Relaxed structures from a DFT study of the reaction As2(g) → As2* (adsorption of a growth species) on clean GaAs(111)A-2×2

They can include metastable forms and reference structures, such as a clean host or a free molecule. Learned potentials proposed many of the starting structures, and made any amorphous part.

A slab (As48Ga45H9), relaxed in r2SCAN+rVV10 with the first 33 atoms held:
102
Lattice="13.834 0 0 6.917 11.9806 0 0 0 27.5" pbc="T T F"
H 6.917 0 6
H 3.458 1.997 6
H 10.375 1.997 6
H 13.834 3.994 6
H 3.459 5.99 6
H 10.376 5.99 6
H 6.917 7.987 6
H 10.376 9.984 6
H 17.293 9.984 6
As 0 0 7.53
As 6.917 0 7.53
As 3.458 1.997 7.53
As 10.375 1.997 7.53
As 6.917 3.994 7.53
As 13.834 3.994 7.53
As 3.459 5.99 7.53
As 10.376 5.99 7.53
As 6.917 7.987 7.53
As 13.834 7.987 7.53
As 10.376 9.984 7.53
As 17.293 9.984 7.53
Ga 2.306 0 8.345
Ga 9.223 0 8.345
Ga 5.764 1.997 8.345
Ga 12.681 1.997 8.345
Ga 2.306 3.994 8.345
Ga 9.223 3.994 8.345
Ga 5.764 5.99 8.345
Ga 12.681 5.99 8.345
Ga 9.223 7.987 8.345
Ga 16.14 7.987 8.345
Ga 5.764 9.984 8.345
Ga 12.681 9.984 8.345
As 2.36 0.001 10.794
As 9.222 0.001 10.767
As 5.737 1.95 10.794
As 12.654 2.043 10.794
As 2.305 3.995 10.767
As 9.276 3.994 10.794
As 12.654 5.944 10.794
As 5.737 6.037 10.794
As 9.222 7.988 10.767
As 16.194 7.988 10.794
As 5.737 9.937 10.794
As 12.654 10.03 10.794
Ga 11.547 0 11.564
Ga 1.143 1.981 11.564
Ga 8.06 2.014 11.564
Ga 4.63 3.994 11.564
Ga 8.06 5.974 11.564
Ga 14.977 6.008 11.564
Ga 11.547 7.987 11.564
Ga 8.06 10.001 11.564
Ga 14.977 9.967 11.564
Ga 4.612 0 11.72
Ga 11.528 3.993 11.72
Ga 4.612 7.987 11.72
As 11.514 0 14.017
As 1.16 2.01 14.016
As 8.077 1.984 14.017
As 4.597 3.994 14.016
As 8.077 6.003 14.016
As 14.994 5.978 14.017
As 11.514 7.987 14.017
As 8.077 9.971 14.017
As 14.994 9.997 14.017
As 4.612 0 14.137
As 11.528 3.993 14.137
As 4.612 7.987 14.137
Ga 0 0 14.798
Ga 6.917 3.993 14.797
Ga 13.834 7.987 14.798
Ga 6.942 0 14.924
Ga 3.447 2.017 14.923
Ga 10.363 1.975 14.924
Ga 13.859 3.993 14.924
Ga 3.446 5.969 14.924
Ga 10.364 6.01 14.923
Ga 6.942 7.987 14.924
Ga 10.363 9.962 14.924
Ga 17.281 10.004 14.923
As 13.831 0.005 17.296
As 6.914 3.998 17.296
As 13.831 7.992 17.297
Ga 2.482 0.001 17.439
As 7.208 0.003 17.411
As 10.227 1.746 17.411
Ga 5.675 1.845 17.439
As 3.312 2.25 17.41
Ga 12.59 2.155 17.438
Ga 9.398 3.994 17.439
As 14.125 3.997 17.411
As 17.144 5.74 17.411
Ga 12.592 5.838 17.439
Ga 5.673 6.148 17.439
As 10.229 6.243 17.41
As 7.208 7.99 17.411
Ga 16.316 7.988 17.44
As 10.226 9.733 17.411
Ga 5.675 9.832 17.439
Ga 12.59 10.142 17.439
As 17.147 10.236 17.41

A slab (As50Ga45H9), relaxed in r2SCAN+rVV10 with the first 33 atoms held:
104
Lattice="13.834 0 0 6.917 11.9806 0 0 0 27.5" pbc="T T F"
H 6.917 0 6
H 3.458 1.997 6
H 10.375 1.997 6
H 13.834 3.994 6
H 3.459 5.99 6
H 10.376 5.99 6
H 6.917 7.987 6
H 10.376 9.984 6
H 17.293 9.984 6
As 0 0 7.53
As 6.917 0 7.53
As 3.458 1.997 7.53
As 10.375 1.997 7.53
As 6.917 3.994 7.53
As 13.834 3.994 7.53
As 3.459 5.99 7.53
As 10.376 5.99 7.53
As 6.917 7.987 7.53
As 13.834 7.987 7.53
As 10.376 9.984 7.53
As 17.293 9.984 7.53
Ga 2.306 0 8.345
Ga 9.223 0 8.345
Ga 5.764 1.997 8.345
Ga 12.681 1.997 8.345
Ga 2.306 3.994 8.345
Ga 9.223 3.994 8.345
Ga 5.764 5.99 8.345
Ga 12.681 5.99 8.345
Ga 9.223 7.987 8.345
Ga 16.14 7.987 8.345
Ga 5.764 9.984 8.345
Ga 12.681 9.984 8.345
As 2.364 0.013 10.805
As 5.729 1.945 10.79
As 12.665 2.053 10.81
As 9.285 3.998 10.79
As 16.114 3.996 10.758
As 12.641 5.946 10.805
As 5.747 6.02 10.791
As 9.233 8.011 10.758
As 16.193 7.977 10.79
As 5.747 9.932 10.79
As 12.641 10.026 10.81
As 16.145 11.971 10.759
Ga 11.561 -0.001 11.543
Ga 8.062 2.009 11.521
Ga 4.595 3.983 11.535
Ga 8.087 5.998 11.535
Ga 14.971 9.955 11.543
Ga 1.154 1.984 11.61
Ga 14.961 6.008 11.572
Ga 11.539 7.98 11.61
Ga 8.067 10.014 11.572
Ga 4.62 7.972 11.694
Ga 4.611 0.004 11.754
Ga 11.525 3.996 11.753
As 8.062 2.01 13.958
As 4.542 3.979 13.972
As 8.117 6.043 13.972
As 14.97 5.977 14.03
As 8.09 9.992 14.029
As 15.003 9.969 13.992
As 18.45 11.959 13.992
As 1.216 2.023 14.081
As 11.474 7.946 14.081
As 4.631 7.952 14.104
As 4.613 0.01 14.19
As 11.519 3.997 14.19
Ga 6.879 4.06 14.607
Ga 0.017 0.024 14.807
Ga 6.979 0 14.826
Ga 10.345 1.942 14.826
Ga 13.805 7.985 14.807
Ga 17.303 9.964 14.84
Ga 17.264 5.962 14.908
Ga 6.956 7.998 14.908
Ga 13.854 3.984 14.959
Ga 10.374 9.962 14.959
Ga 3.508 2.037 15.089
Ga 10.316 5.967 15.089
As 6.799 4.198 16.982
As 6.934 0.156 17.307
As 10.231 2.06 17.306
Ga 5.608 6.26 17.349
As 13.813 7.935 17.32
As 17.151 10.229 17.301
As 6.972 11.972 17.32
As 17.108 5.78 17.4
As 7.191 8.041 17.4
Ga 16.281 8.006 17.418
Ga 19.511 9.871 17.417
Ga 12.648 2.073 17.502
As 14.072 4.001 17.453
As 10.249 9.781 17.453
Ga 12.631 10.049 17.502
Ga 2.588 0.084 17.55
As 3.392 2.327 17.58
Ga 12.467 5.787 17.55
As 10.123 6.213 17.58
Ga 5.842 2.25 18.1
Ga 8.964 4.053 18.1
As 8.873 0.604 18.807
As 7.745 2.557 19.819

A slab (As50Ga45H9), relaxed in r2SCAN+rVV10 with the first 33 atoms held:
104
Lattice="13.834 0 0 6.917 11.9806 0 0 0 27.5" pbc="T T F"
H 6.917 0 6
H 3.458 1.997 6
H 10.375 1.997 6
H 13.834 3.994 6
H 3.459 5.99 6
H 10.376 5.99 6
H 6.917 7.987 6
H 10.376 9.984 6
H 17.293 9.984 6
As 0 0 7.53
As 6.917 0 7.53
As 3.458 1.997 7.53
As 10.375 1.997 7.53
As 6.917 3.994 7.53
As 13.834 3.994 7.53
As 3.459 5.99 7.53
As 10.376 5.99 7.53
As 6.917 7.987 7.53
As 13.834 7.987 7.53
As 10.376 9.984 7.53
As 17.293 9.984 7.53
Ga 2.306 0 8.345
Ga 9.223 0 8.345
Ga 5.764 1.997 8.345
Ga 12.681 1.997 8.345
Ga 2.306 3.994 8.345
Ga 9.223 3.994 8.345
Ga 5.764 5.99 8.345
Ga 12.681 5.99 8.345
Ga 9.223 7.987 8.345
Ga 16.14 7.987 8.345
Ga 5.764 9.984 8.345
Ga 12.681 9.984 8.345
As 2.358 -0.001 10.794
As 5.729 1.947 10.786
As 12.655 2.036 10.801
As 9.284 3.999 10.786
As 16.125 3.992 10.758
As 12.656 5.945 10.794
As 5.736 6.039 10.793
As 9.231 7.999 10.758
As 16.189 7.993 10.806
As 19.568 9.944 10.806
As 12.66 10.026 10.801
As 16.145 11.971 10.77
Ga 8.062 2.01 11.516
Ga 4.613 3.992 11.536
Ga 8.072 5.988 11.535
Ga 11.545 0.004 11.604
Ga 1.144 1.976 11.574
Ga 14.977 6.006 11.569
Ga 11.551 7.984 11.574
Ga 8.061 10 11.569
Ga 14.975 9.971 11.604
Ga 11.535 3.992 11.718
Ga 18.444 7.989 11.727
Ga 11.527 11.974 11.718
As 1.174 2 14.03
As 8.056 2.021 13.955
As 4.563 3.989 13.973
As 8.098 6.029 13.973
As 14.994 5.969 14.024
As 11.515 7.971 14.03
As 8.085 9.968 14.024
As 4.576 0.006 14.138
As 11.491 0.043 14.076
As 11.541 4.028 14.138
As 18.435 8.005 14.147
As 14.969 10.037 14.076
Ga 6.893 4.035 14.653
Ga 13.837 7.979 14.805
Ga 6.922 11.974 14.806
Ga 6.883 0.106 14.912
Ga 10.3 2.081 14.911
Ga 13.868 3.969 14.937
Ga 3.453 5.964 14.909
Ga 6.943 7.978 14.909
Ga 10.38 9.943 14.937
Ga 3.457 2.019 14.961
Ga 10.357 6.003 14.961
Ga 17.273 10.018 14.971
As 6.911 4.006 17.068
As 10.395 1.308 17.303
As 13.88 7.812 17.304
As 14.421 11.618 17.304
As 7.046 11.853 17.304
As 3.425 2.133 17.439
As 14.179 3.868 17.431
As 3.356 5.618 17.389
Ga 5.695 6.111 17.402
As 10.275 6.087 17.44
As 7.291 7.89 17.389
As 10.311 9.623 17.431
Ga 12.713 1.975 17.484
Ga 12.622 5.677 17.473
Ga 16.363 7.852 17.461
Ga 5.77 9.723 17.461
Ga 12.684 9.945 17.484
As 17.23 10.092 17.474
Ga 9.524 11.875 17.473
Ga 5.806 1.967 17.777
Ga 9.23 3.941 17.777
As 7.233 0.928 19.399
As 9.413 2.186 19.4

A slab (As50Ga45H9), relaxed in r2SCAN+rVV10 with the first 33 atoms held:
104
Lattice="13.834 0 0 6.917 11.9806 0 0 0 27.5" pbc="T T F"
H 6.917 0 6
H 3.458 1.997 6
H 10.375 1.997 6
H 13.834 3.994 6
H 3.459 5.99 6
H 10.376 5.99 6
H 6.917 7.987 6
H 10.376 9.984 6
H 17.293 9.984 6
As 0 0 7.53
As 6.917 0 7.53
As 3.458 1.997 7.53
As 10.375 1.997 7.53
As 6.917 3.994 7.53
As 13.834 3.994 7.53
As 3.459 5.99 7.53
As 10.376 5.99 7.53
As 6.917 7.987 7.53
As 13.834 7.987 7.53
As 10.376 9.984 7.53
As 17.293 9.984 7.53
Ga 2.306 0 8.345
Ga 9.223 0 8.345
Ga 5.764 1.997 8.345
Ga 12.681 1.997 8.345
Ga 2.306 3.994 8.345
Ga 9.223 3.994 8.345
Ga 5.764 5.99 8.345
Ga 12.681 5.99 8.345
Ga 9.223 7.987 8.345
Ga 16.14 7.987 8.345
Ga 5.764 9.984 8.345
Ga 12.681 9.984 8.345
As 5.742 1.953 10.802
As 12.654 2.04 10.793
As 9.274 3.993 10.793
As 16.134 3.993 10.766
As 12.656 5.949 10.792
As 5.726 6.04 10.787
As 9.223 7.984 10.766
As 16.195 7.994 10.791
As 19.57 9.944 10.802
As 12.658 10.034 10.792
As 9.284 11.973 10.787
As 16.135 11.975 10.776
Ga 1.148 1.967 11.548
Ga 8.046 5.971 11.549
Ga 11.54 0.007 11.577
Ga 8.069 2.012 11.577
Ga 4.625 3.994 11.562
Ga 14.981 6.017 11.561
Ga 11.552 7.994 11.563
Ga 8.063 9.998 11.564
Ga 14.973 9.959 11.585
Ga 4.616 0 11.723
Ga 11.529 3.994 11.706
Ga 18.444 7.991 11.723
As 11.506 0.003 14.048
As 1.159 1.992 13.99
As 8.081 1.982 14.048
As 4.584 3.996 14.014
As 8.062 5.994 13.991
As 14.997 5.985 14.007
As 11.516 7.992 14.011
As 8.083 9.964 14.017
As 14.976 9.967 14.046
As 4.617 0.002 14.14
As 11.549 4.027 14.119
As 18.444 7.994 14.14
Ga 6.901 3.996 14.794
Ga 6.924 11.97 14.795
Ga 3.437 2.014 14.912
Ga 10.394 2.03 14.893
Ga 13.881 3.988 14.885
Ga 10.347 6.024 14.891
Ga 17.275 5.976 14.926
Ga 6.942 7.977 14.914
Ga 13.812 7.95 14.862
Ga 10.371 9.962 14.928
Ga 17.264 9.998 14.941
Ga 13.861 11.964 14.94
As 6.871 3.971 17.294
As 14.186 3.98 17.305
As 10.188 6.279 17.314
As 6.911 11.935 17.296
Ga 5.648 1.807 17.442
As 3.292 2.244 17.399
Ga 9.332 4.065 17.443
As 17.137 5.744 17.413
Ga 5.663 6.143 17.439
As 13.789 7.912 17.369
As 7.214 7.969 17.402
As 10.237 9.73 17.415
Ga 5.656 9.789 17.444
As 17.134 10.222 17.427
Ga 9.397 11.971 17.441
As 14.121 11.967 17.425
As 10.254 1.795 17.517
Ga 12.689 2.137 17.452
Ga 16.264 7.981 17.474
Ga 12.614 10.091 17.474
Ga 12.525 5.715 17.752
As 10.96 2.888 19.977
As 12.024 4.794 20.105

A slab (As50Ga45H9), relaxed in r2SCAN+rVV10 with the first 33 atoms held:
104
Lattice="13.834 0 0 6.917 11.9806 0 0 0 27.5" pbc="T T F"
H 6.917 0 6
H 3.458 1.997 6
H 10.375 1.997 6
H 13.834 3.994 6
H 3.459 5.99 6
H 10.376 5.99 6
H 6.917 7.987 6
H 10.376 9.984 6
H 17.293 9.984 6
As 0 0 7.53
As 6.917 0 7.53
As 3.458 1.997 7.53
As 10.375 1.997 7.53
As 6.917 3.994 7.53
As 13.834 3.994 7.53
As 3.459 5.99 7.53
As 10.376 5.99 7.53
As 6.917 7.987 7.53
As 13.834 7.987 7.53
As 10.376 9.984 7.53
As 17.293 9.984 7.53
Ga 2.306 0 8.345
Ga 9.223 0 8.345
Ga 5.764 1.997 8.345
Ga 12.681 1.997 8.345
Ga 2.306 3.994 8.345
Ga 9.223 3.994 8.345
Ga 5.764 5.99 8.345
Ga 12.681 5.99 8.345
Ga 9.223 7.987 8.345
Ga 16.14 7.987 8.345
Ga 5.764 9.984 8.345
Ga 12.681 9.984 8.345
As 9.224 0.006 10.766
As 5.725 1.948 10.787
As 12.658 2.038 10.792
As 9.274 3.996 10.793
As 16.135 3.996 10.766
As 12.654 5.947 10.792
As 5.744 6.034 10.802
As 9.219 7.995 10.776
As 16.202 7.996 10.787
As 5.741 9.933 10.792
As 12.654 10.024 10.801
As 9.278 11.976 10.792
Ga 8.046 2.016 11.548
Ga 14.982 6.021 11.549
Ga 1.147 1.973 11.563
Ga 4.626 3.993 11.564
Ga 8.07 5.977 11.576
Ga 11.541 7.98 11.576
Ga 8.055 10.01 11.586
Ga 14.981 9.972 11.563
Ga 18.47 11.973 11.562
Ga 11.529 3.992 11.705
Ga 4.617 7.986 11.723
Ga 11.527 11.976 11.723
As 1.163 2.005 14.011
As 8.062 1.994 13.99
As 4.586 3.993 14.017
As 8.083 6.009 14.047
As 14.994 5.995 13.99
As 11.51 7.987 14.047
As 8.06 10.002 14.047
As 15.002 10.007 14.015
As 18.435 11.977 14.009
As 11.548 3.961 14.118
As 4.617 7.986 14.14
As 11.527 11.975 14.14
Ga 6.904 3.993 14.794
Ga 13.845 7.999 14.795
Ga 6.943 0.01 14.912
Ga 13.813 0.038 14.865
Ga 3.441 2.011 14.927
Ga 10.347 1.962 14.887
Ga 13.878 4.001 14.889
Ga 10.396 5.959 14.892
Ga 17.271 5.974 14.913
Ga 6.944 8.005 14.941
Ga 10.348 9.969 14.94
Ga 17.289 10.007 14.926
As 10.185 1.701 17.309
As 6.875 4.022 17.295
As 14.18 4.013 17.311
As 13.833 8.04 17.294
As 7.213 0.022 17.401
As 13.79 0.078 17.372
Ga 5.666 1.85 17.439
As 3.304 2.24 17.414
As 17.126 5.745 17.401
Ga 12.686 5.858 17.446
Ga 5.649 6.185 17.443
As 7.204 8.007 17.427
Ga 16.318 7.998 17.44
As 10.217 9.742 17.425
Ga 12.572 10.181 17.441
As 17.155 10.24 17.413
Ga 2.431 0.001 17.475
Ga 9.336 3.917 17.451
As 10.258 6.194 17.516
Ga 19.531 9.879 17.475
Ga 12.522 2.274 17.753
As 10.898 5.069 19.987
As 12.004 3.188 20.113

A slab (As50Ga45H9), relaxed in r2SCAN+rVV10 with the first 33 atoms held:
104
Lattice="13.834 0 0 6.917 11.9806 0 0 0 27.5" pbc="T T F"
H 6.917 0 6
H 3.458 1.997 6
H 10.375 1.997 6
H 13.834 3.994 6
H 3.459 5.99 6
H 10.376 5.99 6
H 6.917 7.987 6
H 10.376 9.984 6
H 17.293 9.984 6
As 0 0 7.53
As 6.917 0 7.53
As 3.458 1.997 7.53
As 10.375 1.997 7.53
As 6.917 3.994 7.53
As 13.834 3.994 7.53
As 3.459 5.99 7.53
As 10.376 5.99 7.53
As 6.917 7.987 7.53
As 13.834 7.987 7.53
As 10.376 9.984 7.53
As 17.293 9.984 7.53
Ga 2.306 0 8.345
Ga 9.223 0 8.345
Ga 5.764 1.997 8.345
Ga 12.681 1.997 8.345
Ga 2.306 3.994 8.345
Ga 9.223 3.994 8.345
Ga 5.764 5.99 8.345
Ga 12.681 5.99 8.345
Ga 9.223 7.987 8.345
Ga 16.14 7.987 8.345
Ga 5.764 9.984 8.345
Ga 12.681 9.984 8.345
As 2.361 0.001 10.795
As 5.74 1.948 10.795
As 12.661 2.039 10.797
As 9.278 3.99 10.794
As 16.131 3.993 10.76
As 12.651 5.942 10.796
As 5.74 6.03 10.79
As 9.227 7.994 10.759
As 16.192 7.986 10.793
As 19.571 9.94 10.795
As 12.656 10.024 10.796
As 16.14 11.979 10.764
Ga 8.07 5.982 11.55
Ga 11.545 0.002 11.57
Ga 1.149 1.979 11.58
Ga 8.064 2.009 11.576
Ga 4.617 3.989 11.554
Ga 14.975 6.005 11.566
Ga 11.546 7.985 11.577
Ga 8.062 10.002 11.565
Ga 14.979 9.966 11.568
Ga 11.529 3.989 11.727
Ga 4.615 7.982 11.715
Ga 11.531 11.978 11.726
As 11.512 0.009 14.021
As 1.191 2.008 14.034
As 8.08 1.978 14.021
As 4.585 3.986 13.994
As 8.087 6.009 13.988
As 14.991 5.975 14.017
As 11.5 7.964 14.029
As 8.079 9.972 14.016
As 14.988 10 14.016
As 11.536 3.982 14.148
As 4.614 7.982 14.132
As 11.531 11.971 14.144
Ga 6.911 4.004 14.742
Ga 0.004 0.006 14.796
Ga 13.827 7.986 14.795
Ga 13.867 3.984 14.935
Ga 3.447 5.962 14.918
Ga 6.947 7.982 14.916
Ga 10.365 9.954 14.934
Ga 17.279 10.007 14.911
Ga 6.929 0.008 14.953
Ga 3.484 2.012 14.973
Ga 10.358 1.99 14.969
Ga 10.348 5.98 14.954
As 6.891 4.044 17.155
As 13.821 7.968 17.293
As 6.944 11.978 17.292
As 10.247 1.689 17.428
Ga 12.588 2.141 17.448
As 3.427 2.2 17.444
As 14.151 3.968 17.417
As 17.144 5.737 17.403
As 10.225 6.115 17.421
Ga 5.67 6.15 17.435
As 7.22 7.98 17.399
Ga 16.292 7.986 17.434
As 10.239 9.705 17.418
Ga 5.699 9.841 17.433
Ga 12.602 10.143 17.444
As 17.16 10.233 17.396
As 14.159 11.946 17.4
Ga 12.594 5.806 17.468
Ga 9.428 11.975 17.469
Ga 5.824 1.932 17.9
Ga 9.243 3.924 17.89
As 6.691 2.206 20.311
As 8.63 3.227 20.298

A slab (As50Ga45H9, net moment 1 μB), relaxed in r2SCAN+rVV10 with the first 33 atoms held:
104
Lattice="13.834 0 0 6.917 11.9806 0 0 0 27.5" pbc="T T F"
H 6.917 0 6
H 3.458 1.997 6
H 10.375 1.997 6
H 13.834 3.994 6
H 3.459 5.99 6
H 10.376 5.99 6
H 6.917 7.987 6
H 10.376 9.984 6
H 17.293 9.984 6
As 0 0 7.53
As 6.917 0 7.53
As 3.458 1.997 7.53
As 10.375 1.997 7.53
As 6.917 3.994 7.53
As 13.834 3.994 7.53
As 3.459 5.99 7.53
As 10.376 5.99 7.53
As 6.917 7.987 7.53
As 13.834 7.987 7.53
As 10.376 9.984 7.53
As 17.293 9.984 7.53
Ga 2.306 0 8.345
Ga 9.223 0 8.345
Ga 5.764 1.997 8.345
Ga 12.681 1.997 8.345
Ga 2.306 3.994 8.345
Ga 9.223 3.994 8.345
Ga 5.764 5.99 8.345
Ga 12.681 5.99 8.345
Ga 9.223 7.987 8.345
Ga 16.14 7.987 8.345
Ga 5.764 9.984 8.345
Ga 12.681 9.984 8.345
As 2.363 0.002 10.797
As 5.739 1.947 10.795
As 12.66 2.041 10.798
As 9.279 3.991 10.795
As 16.13 3.993 10.76
As 12.651 5.942 10.797
As 5.742 6.029 10.792
As 9.228 7.995 10.76
As 16.194 7.984 10.794
As 5.74 9.935 10.794
As 12.654 10.024 10.798
As 16.142 11.977 10.763
Ga 1.148 1.98 11.581
Ga 8.064 2.007 11.57
Ga 4.616 3.988 11.552
Ga 8.073 5.984 11.552
Ga 14.974 6.006 11.566
Ga 11.546 7.982 11.581
Ga 8.063 10.003 11.566
Ga 14.978 9.965 11.564
Ga 18.466 11.979 11.565
Ga 11.528 3.99 11.731
Ga 4.614 7.982 11.716
Ga 11.531 11.979 11.731
As 11.512 0.007 14.014
As 1.189 2.01 14.037
As 8.08 1.979 14.014
As 4.583 3.983 13.992
As 8.093 6.01 13.992
As 14.991 5.977 14.018
As 11.498 7.962 14.036
As 8.08 9.974 14.018
As 14.989 10.001 14.014
As 4.616 7.979 14.134
As 11.533 3.986 14.151
As 11.532 11.973 14.151
Ga 6.909 4.006 14.728
Ga 13.836 0.008 14.795
Ga 13.826 7.989 14.795
Ga 13.864 3.989 14.936
Ga 3.446 5.961 14.918
Ga 6.949 7.984 14.918
Ga 10.365 9.956 14.936
Ga 17.279 10.007 14.907
Ga 6.935 0.009 14.954
Ga 3.481 2.014 14.98
Ga 10.358 1.986 14.954
Ga 10.35 5.98 14.98
As 6.897 4.032 17.14
As 0.019 0.004 17.294
As 13.822 7.974 17.294
As 10.245 1.693 17.407
As 14.146 3.974 17.42
As 3.317 5.731 17.403
Ga 5.676 6.144 17.432
As 7.213 7.981 17.402
Ga 16.291 7.98 17.437
As 10.237 9.706 17.421
Ga 5.695 9.849 17.436
As 17.152 10.228 17.393
As 14.163 11.944 17.405
As 3.409 2.202 17.454
Ga 12.581 2.155 17.452
Ga 12.593 5.82 17.476
As 10.225 6.135 17.454
Ga 12.595 10.151 17.451
Ga 9.416 11.974 17.475
Ga 5.813 1.933 17.861
Ga 9.255 3.921 17.868
As 6.709 2.187 20.3
As 8.623 3.239 20.302

A slab (As50Ga45H9), relaxed in r2SCAN+rVV10 with the first 33 atoms held:
104
Lattice="13.834 0 0 6.917 11.9806 0 0 0 27.5" pbc="T T F"
H 6.917 0 6
H 3.458 1.997 6
H 10.375 1.997 6
H 13.834 3.994 6
H 3.459 5.99 6
H 10.376 5.99 6
H 6.917 7.987 6
H 10.376 9.984 6
H 17.293 9.984 6
As 0 0 7.53
As 6.917 0 7.53
As 3.458 1.997 7.53
As 10.375 1.997 7.53
As 6.917 3.994 7.53
As 13.834 3.994 7.53
As 3.459 5.99 7.53
As 10.376 5.99 7.53
As 6.917 7.987 7.53
As 13.834 7.987 7.53
As 10.376 9.984 7.53
As 17.293 9.984 7.53
Ga 2.306 0 8.345
Ga 9.223 0 8.345
Ga 5.764 1.997 8.345
Ga 12.681 1.997 8.345
Ga 2.306 3.994 8.345
Ga 9.223 3.994 8.345
Ga 5.764 5.99 8.345
Ga 12.681 5.99 8.345
Ga 9.223 7.987 8.345
Ga 16.14 7.987 8.345
Ga 5.764 9.984 8.345
Ga 12.681 9.984 8.345
As 2.365 0.016 10.785
As 5.741 1.952 10.796
As 12.65 2.045 10.802
As 9.279 3.994 10.794
As 16.138 3.997 10.767
As 12.665 5.94 10.806
As 5.729 6.034 10.791
As 9.225 7.989 10.763
As 16.188 7.985 10.792
As 5.74 9.932 10.792
As 12.651 10.027 10.798
As 16.142 11.971 10.762
Ga 8.055 5.975 11.545
Ga 8.071 10.017 11.539
Ga 8.07 2.004 11.551
Ga 14.975 1.988 11.568
Ga 4.624 3.992 11.571
Ga 14.99 6.006 11.593
Ga 11.549 7.978 11.567
Ga 14.974 9.961 11.568
Ga 18.467 11.973 11.562
Ga 4.614 0.001 11.72
Ga 11.524 3.999 11.738
Ga 18.435 7.983 11.717
As 8.095 1.968 13.995
As 14.987 2.021 14.021
As 4.591 3.99 14.024
As 8.019 6.018 13.991
As 11.524 7.987 14.033
As 8.094 9.985 13.974
As 14.984 9.988 14.023
As 18.438 11.962 14.013
As 4.61 0.003 14.138
As 15.046 5.974 14.056
As 18.419 7.983 14.128
As 11.521 3.997 14.176
Ga 6.918 3.967 14.758
Ga 10.296 6.026 14.844
Ga 13.853 7.963 14.818
Ga 6.93 11.977 14.782
Ga 6.942 0 14.917
Ga 10.373 1.948 14.924
Ga 3.442 2.015 14.933
Ga 13.869 4.015 14.941
Ga 6.904 8.038 14.875
Ga 10.364 9.964 14.92
Ga 17.269 9.994 14.933
Ga 3.507 5.962 15.027
As 6.927 3.934 17.21
As 13.88 7.975 17.322
As 7.274 8.086 17.28
As 6.946 11.969 17.279
As 10.301 1.644 17.408
Ga 5.682 1.81 17.438
Ga 12.648 2.137 17.444
As 3.317 2.199 17.424
As 14.155 4.001 17.429
As 10.217 6.087 17.439
As 10.271 9.679 17.405
Ga 5.683 9.833 17.405
Ga 12.63 10.127 17.44
As 17.147 10.201 17.42
Ga 9.422 11.923 17.441
As 14.155 11.973 17.401
Ga 9.351 3.822 17.47
As 3.483 5.724 17.514
Ga 12.64 5.85 17.52
Ga 16.395 7.923 17.493
Ga 5.897 6.14 17.811
As 9.237 6.231 19.923
As 7.074 6.044 20.13

A slab (As50Ga45H9), relaxed in r2SCAN+rVV10 with the first 33 atoms held:
104
Lattice="13.834 0 0 6.917 11.9806 0 0 0 27.5" pbc="T T F"
H 6.917 0 6
H 3.458 1.997 6
H 10.375 1.997 6
H 13.834 3.994 6
H 3.459 5.99 6
H 10.376 5.99 6
H 6.917 7.987 6
H 10.376 9.984 6
H 17.293 9.984 6
As 0 0 7.53
As 6.917 0 7.53
As 3.458 1.997 7.53
As 10.375 1.997 7.53
As 6.917 3.994 7.53
As 13.834 3.994 7.53
As 3.459 5.99 7.53
As 10.376 5.99 7.53
As 6.917 7.987 7.53
As 13.834 7.987 7.53
As 10.376 9.984 7.53
As 17.293 9.984 7.53
Ga 2.306 0 8.345
Ga 9.223 0 8.345
Ga 5.764 1.997 8.345
Ga 12.681 1.997 8.345
Ga 2.306 3.994 8.345
Ga 9.223 3.994 8.345
Ga 5.764 5.99 8.345
Ga 12.681 5.99 8.345
Ga 9.223 7.987 8.345
Ga 16.14 7.987 8.345
Ga 5.764 9.984 8.345
Ga 12.681 9.984 8.345
As 2.362 0.003 10.792
As 9.223 0 10.768
As 5.738 1.95 10.795
As 12.655 2.041 10.796
As 9.276 3.994 10.795
As 16.136 3.996 10.765
As 12.651 5.943 10.792
As 5.737 6.037 10.795
As 9.223 7.991 10.765
As 16.195 7.988 10.794
As 5.736 9.936 10.794
As 12.656 10.029 10.796
Ga 1.146 1.98 11.565
Ga 8.061 2.013 11.567
Ga 4.627 3.993 11.559
Ga 8.063 5.977 11.559
Ga 14.973 6.01 11.561
Ga 11.546 7.985 11.565
Ga 8.06 10.006 11.561
Ga 14.98 9.966 11.568
Ga 18.464 11.978 11.568
Ga 4.613 -0.001 11.72
Ga 11.529 3.992 11.72
Ga 4.612 7.986 11.727
As 1.164 2.011 14.018
As 8.076 1.988 14.026
As 4.574 4.002 14.014
As 8.081 6.027 14.013
As 14.996 5.979 14.009
As 11.511 7.985 14.018
As 8.076 9.972 14.009
As 14.998 9.996 14.022
As 18.43 11.977 14.022
As 11.529 3.992 14.139
As 18.444 7.988 14.143
As 11.529 11.979 14.139
Ga 6.901 4.022 14.727
Ga 0.005 -0.001 14.793
Ga 13.833 7.983 14.793
Ga 3.45 2.014 14.93
Ga 10.368 1.974 14.926
Ga 13.863 3.997 14.919
Ga 10.365 6.007 14.93
Ga 17.275 5.982 14.941
Ga 6.933 7.999 14.939
Ga 10.359 9.961 14.919
Ga 17.283 10 14.94
Ga 13.858 11.976 14.926
As 6.93 3.971 17.243
As 13.837 7.971 17.291
As 6.93 11.97 17.291
As 10.25 1.714 17.414
Ga 5.693 1.802 17.447
Ga 12.612 2.136 17.437
As 3.334 2.232 17.422
Ga 9.428 3.957 17.445
As 14.139 3.984 17.405
As 17.123 5.703 17.393
Ga 12.602 5.821 17.441
As 10.234 6.215 17.422
As 7.251 7.991 17.392
As 10.232 9.715 17.405
Ga 12.597 10.114 17.437
As 17.166 10.201 17.431
As 14.142 11.949 17.414
Ga 9.41 11.965 17.441
Ga 16.322 7.953 17.451
Ga 5.702 9.809 17.451
Ga 5.651 6.188 17.75
As 6.7 4.426 19.99
As 5.617 6.272 20.336
